Relaxed structures: Fm-3m PbSe(110) on Ama2 Sr2GeSe4(100)

3 cells of PbSe(110) on 2 of Sr2GeSe4(100), with [1-1-2] along [001]; the film is strained by −0.8% and −1.2% in the plane and +0.9% along its normal. The learned potential PET-MAD placed the film on the substrate, for up to three pairs of terminations. DFT then relaxed up to 6 Å on each side of the interface, with the rest of the substrate held and the rest of the film rigid, and the same atoms of each slab alone.

The interface (8 Ge, 33 Pb, 65 Se and 16 Sr atoms), relaxed in r2SCAN+rVV10:
122
Lattice="4.2842 6.0814 0 -8.6325 6.0814 0 0 0 57.6" pbc="T T F"
Sr -8.513 6.021 6.951
Se 1.458 6.851 7.189
Se -5.486 6.53 7.267
Se -2.142 7.583 8.745
Se -2.486 4.255 8.97
Ge -4.462 7.771 9.004
Ge -2.149 1.953 9.119
Se -4.857 10.132 9.084
Se 0.225 1.731 9.197
Sr 0.637 4.69 9.253
Sr -5.51 4.27 9.478
Se -5.17 6.9 11.093
Se 1.234 7.047 11.093
Sr -2.142 6.195 11.564
Sr -4.351 12.145 11.643
Se -0.351 3.495 12.268
Se -2.526 9.577 12.268
Sr -2.434 2.212 14.217
Ge -6.107 4.638 14.217
Ge 0.352 4.638 14.217
Se -3.778 5.083 14.217
Se 2.68 5.083 14.217
Se -7.174 6.765 14.217
Se -0.715 6.765 14.217
Sr -4.608 8.293 14.217
Se -0.351 3.495 16.165
Se -2.526 9.577 16.165
Sr 0.001 0.002 16.79
Sr -2.173 6.083 16.79
Se -5.223 6.927 17.416
Se 1.236 6.927 17.416
Se 0.153 1.604 19.364
Ge -2.209 1.893 19.364
Se -2.574 4.235 19.364
Sr -5.73 4.534 19.364
Sr 0.728 4.534 19.364
Se -2.021 7.685 19.364
Ge -4.383 7.974 19.364
Se -4.748 10.316 19.364
Se -5.223 6.927 21.312
Se 1.236 6.927 21.312
Sr -2.197 6.055 21.915
Sr -8.544 6.138 22.028
Se -0.266 3.516 22.418
Se -2.542 9.623 22.545
Sr -2.387 2.157 24.207
Sr -4.79 8.306 24.238
Ge 0.371 4.685 24.387
Se -0.682 6.814 24.383
Se -3.841 5.036 24.514
Ge -6.182 4.638 24.554
Se 2.66 5.104 24.637
Se -7.26 6.682 24.837
Se -0.567 3.469 26.206
Se -2.537 9.254 26.362
Sr -2.113 6.148 26.881
Pb -4.375 3.567 28.762
Pb -4.278 9.897 28.778
Se 0.09 0.727 28.926
Se 0.059 6.78 28.889
Se -4.275 6.851 28.854
Pb 0.185 3.598 29.103
Se -2.118 9.822 30.736
Se -2.177 3.737 30.848
Pb -6.404 6.768 30.907
Pb -2.147 6.756 30.914
Pb 2.283 6.756 30.948
Se 2.319 3.735 31.122
Se 0.09 0.707 33.247
Pb 0.093 3.743 33.23
Pb -4.195 3.709 33.263
Se -4.232 6.772 33.268
Se 0.058 6.79 33.263
Pb -4.252 9.785 33.277
Se -2.069 3.738 35.376
Se 2.236 3.738 35.376
Pb -6.385 6.779 35.376
Pb -2.08 6.779 35.376
Pb 2.226 6.779 35.376
Se -2.091 9.819 35.376
Se 0.094 0.697 37.569
Pb -4.222 3.738 37.569
Pb 0.084 3.738 37.569
Se -4.233 6.779 37.569
Se 0.073 6.779 37.569
Pb -4.243 9.819 37.569
Se -2.069 3.738 39.762
Se 2.236 3.738 39.762
Pb -6.385 6.779 39.762
Pb -2.08 6.779 39.762
Pb 2.226 6.779 39.762
Se -2.091 9.819 39.762
Se 0.094 0.697 41.955
Pb -4.222 3.738 41.955
Pb 0.084 3.738 41.955
Se -4.233 6.779 41.955
Se 0.073 6.779 41.955
Pb -4.243 9.819 41.955
Se -2.069 3.738 44.149
Se 2.236 3.738 44.149
Pb -6.385 6.779 44.149
Pb -2.08 6.779 44.149
Pb 2.226 6.779 44.149
Se -2.091 9.819 44.149
Se 0.094 0.711 46.238
Pb -4.221 3.729 46.234
Pb 0.084 3.729 46.234
Se -4.233 6.793 46.238
Se 0.073 6.793 46.238
Pb -4.242 9.811 46.234
Se -2.068 3.73 48.656
Se 2.238 3.73 48.656
Pb -6.386 6.774 48.691
Pb -2.08 6.774 48.691
Pb 2.225 6.774 48.691
Se -2.089 9.811 48.656
Se 0.094 0.681 50.636
Pb -4.219 3.747 50.589
Pb 0.086 3.747 50.589
Se -4.233 6.762 50.636
Se 0.073 6.762 50.636
Pb -4.241 9.828 50.589

The strained slab of Fm-3m PbSe(110) alone (33 Pb and 33 Se atoms), relaxed in r2SCAN+rVV10:
66
Lattice="4.2842 6.0814 0 -8.6325 6.0814 0 0 0 35.84" pbc="T T F"
Se 0.096 0.711 7.058
Pb -4.217 3.539 7.117
Pb 0.089 3.54 7.117
Se -4.231 6.792 7.058
Se 0.074 6.792 7.058
Pb -4.238 9.621 7.116
Se -2.065 3.707 9.046
Se 2.24 3.707 9.046
Pb -6.383 6.718 9.015
Pb -2.078 6.718 9.015
Pb 2.228 6.718 9.015
Se -2.086 9.788 9.046
Se 0.098 0.701 11.43
Pb -4.219 3.658 11.445
Pb 0.087 3.658 11.445
Se -4.229 6.782 11.43
Se 0.076 6.782 11.43
Pb -4.24 9.739 11.445
Se -2.066 3.705 13.529
Se 2.239 3.705 13.529
Pb -6.382 6.746 13.529
Pb -2.077 6.746 13.529
Pb 2.229 6.746 13.529
Se -2.087 9.787 13.529
Se 0.097 0.664 15.722
Pb -4.219 3.705 15.722
Pb 0.087 3.705 15.722
Se -4.23 6.746 15.722
Se 0.076 6.746 15.722
Pb -4.24 9.787 15.722
Se -2.066 3.705 17.916
Se 2.239 3.705 17.916
Pb -6.382 6.746 17.916
Pb -2.077 6.746 17.916
Pb 2.229 6.746 17.916
Se -2.087 9.787 17.916
Se 0.097 0.664 20.109
Pb -4.219 3.705 20.109
Pb 0.087 3.705 20.109
Se -4.23 6.746 20.109
Se 0.076 6.746 20.109
Pb -4.24 9.787 20.109
Se -2.066 3.705 22.302
Se 2.239 3.705 22.302
Pb -6.382 6.746 22.302
Pb -2.077 6.746 22.302
Pb 2.229 6.746 22.302
Se -2.087 9.787 22.302
Se 0.097 0.678 24.392
Pb -4.218 3.696 24.388
Pb 0.088 3.697 24.388
Se -4.23 6.76 24.392
Se 0.076 6.76 24.392
Pb -4.239 9.778 24.388
Se -2.064 3.697 26.81
Se 2.241 3.697 26.81
Pb -6.383 6.741 26.844
Pb -2.077 6.741 26.844
Pb 2.228 6.741 26.844
Se -2.086 9.778 26.81
Pb -4.216 3.714 28.742
Pb 0.089 3.714 28.742
Pb -4.238 9.795 28.742
Se 0.097 0.648 28.789
Se -4.23 6.729 28.789
Se 0.076 6.729 28.789
